Relaxed surfaces of Ti2ZnN (Cmcm)

Miller indices refer to the conventional cell with roughly a = 3.0 Å, b = 16.2 Å, c = 4.2 Å. A slab's termination, or an adsorbate's site, needn't be the most stable one. Unless it was free, the lattice is the bulk crystal's, which may come from another functional.

A (010) slab with O added as an adsorbate (N4OTi8Zn4), relaxed in RPBE with the first 8 atoms held:
17
Lattice="3.0271 4.2073 0 -3.0271 4.2073 0 0 0 21.5958" pbc="T T F"
Zn 0 1.052 6.066
Zn 0 5.259 6.066
Ti -1.514 3.156 7.294
Ti 1.514 3.156 7.294
N 0 3.156 8.704
N 0 7.363 8.704
Ti 0 1.052 8.926
Ti 0 5.259 8.926
Ti -1.514 3.147 10.131
Ti 1.514 3.165 10.131
N -1.514 5.26 10.384
N 1.514 5.26 10.403
Ti 0.045 1.052 11.88
Ti -0.045 5.259 11.88
Zn -1.514 3.034 13.083
Zn 1.514 3.276 13.083
O -1.514 5.261 13.197
